Relaxed point defects in Ca2BiI (C2/c)

Each is one defect in a periodic cell, named by the atoms that it adds and removes. Nearby atoms may have rearranged, and its site needn't be the most stable one. Unless it was free, the lattice is the bulk crystal's, which may come from another functional.

One interstitial H atom (Bi12Ca24HI12, charge +1), loosely relaxed in r2SCAN+rVV10:
49
Lattice="0.016 9.1141 -6.606 0.016 -9.1141 -6.606 -13.7598 0 -6.5785" pbc="T T T"
Ca -12.56 -1.163 -18.321
Bi -7.82 -0.917 -15.069
Ca -9.927 -3.385 -15.034
Bi -12.535 3.266 -14.856
I -12.518 -5.563 -14.816
I -12.503 -1.289 -14.831
Ca -10.229 1.139 -14.692
Ca -5.495 1.203 -14.697
Ca -7.934 -1.14 -11.883
Ca -7.79 -5.666 -11.675
Ca -12.336 3.291 -11.738
Ca -3.076 3.392 -11.723
I -10.262 -7.882 -11.565
I -10.256 -3.539 -11.574
Bi -5.689 -3.333 -11.559
Bi -10.233 0.951 -11.569
I -5.685 5.496 -11.566
Bi -1.094 0.972 -11.543
I -5.66 1.249 -11.455
Bi -10.359 5.694 -11.519
Ca -12.828 -5.752 -11.365
Ca -12.563 -1.151 -11.332
Ca -3.359 -1.187 -11.305
Ca -8.249 3.362 -11.319
Ca -5.392 -3.42 -8.426
Ca -10.265 1.13 -8.439
Ca -1.072 1.119 -8.434
Ca -0.784 5.688 -8.415
Bi -3.303 -5.778 -8.252
I -7.939 -5.559 -8.215
I -7.956 -1.285 -8.25
Bi -12.535 -1.027 -8.221
Bi -3.398 -1.006 -8.181
Bi -7.941 3.284 -8.189
I -3.37 3.538 -8.237
I -3.338 7.819 -8.21
Ca -5.892 5.69 -8.089
Ca -10.546 -3.441 -8.046
Ca -1.304 -3.371 -8.042
Ca -5.682 1.113 -7.935
H -4.606 1.529 -5.856
Ca -3.359 -1.214 -5.074
Ca -8.138 -1.354 -4.975
Bi -1.075 -3.327 -4.925
I -1.153 1.238 -4.933
I -1.102 5.52 -4.944
Ca -3.663 3.403 -4.741
Bi -5.852 0.832 -4.599
Ca -1.058 1.122 -1.442

One interstitial H atom (Bi12Ca24HI12, atomic moments summing to 0.6 μB), relaxed in r2SCAN+rVV10:
49
Lattice="0.016 9.1141 -6.606 0.016 -9.1141 -6.606 -13.7598 0 -6.5785" pbc="T T T"
Ca -12.582 -1.165 -18.301
Ca -9.946 -3.434 -14.993
Bi -7.917 -0.989 -14.935
I -12.524 -5.574 -14.801
I -12.536 -1.292 -14.829
Bi -12.557 3.276 -14.847
Ca -10.26 1.12 -14.671
Ca -5.58 1.155 -14.74
Ca -7.922 -1.158 -11.778
Ca -3.106 3.421 -11.75
Ca -7.79 -5.688 -11.691
Ca -12.31 3.33 -11.731
Bi -5.666 -3.379 -11.569
I -5.697 5.541 -11.59
I -10.311 -7.867 -11.546
I -10.277 -3.559 -11.533
Bi -10.233 0.965 -11.55
Bi -1.102 0.997 -11.529
I -5.668 1.252 -11.483
Bi -10.35 5.721 -11.488
Ca -12.883 -5.693 -11.355
Ca -3.376 -1.185 -11.398
Ca -12.553 -1.156 -11.321
Ca -8.234 3.377 -11.324
Ca -5.401 -3.447 -8.444
Ca -10.239 1.104 -8.424
Ca -1.127 1.135 -8.416
I -3.381 3.607 -8.365
Ca -0.804 5.708 -8.438
Bi -3.334 -5.824 -8.278
Bi -3.394 -1.061 -8.306
I -7.974 -5.568 -8.197
I -7.953 -1.301 -8.212
Bi -12.537 -1.029 -8.203
Bi -7.92 3.246 -8.204
I -3.36 7.83 -8.204
Ca -1.333 -3.405 -8.059
Ca -5.929 5.693 -8.082
Ca -10.539 -3.432 -8.011
Ca -5.529 1.162 -7.758
H -3.966 1.364 -6.068
Ca -3.403 -0.929 -5.211
I -1.125 5.503 -4.962
Bi -1.145 -3.24 -4.946
Ca -8.131 -1.306 -4.859
I -1.008 1.254 -4.867
Ca -3.72 3.216 -4.805
Bi -5.971 0.883 -4.581
Ca -1.076 1.112 -1.421
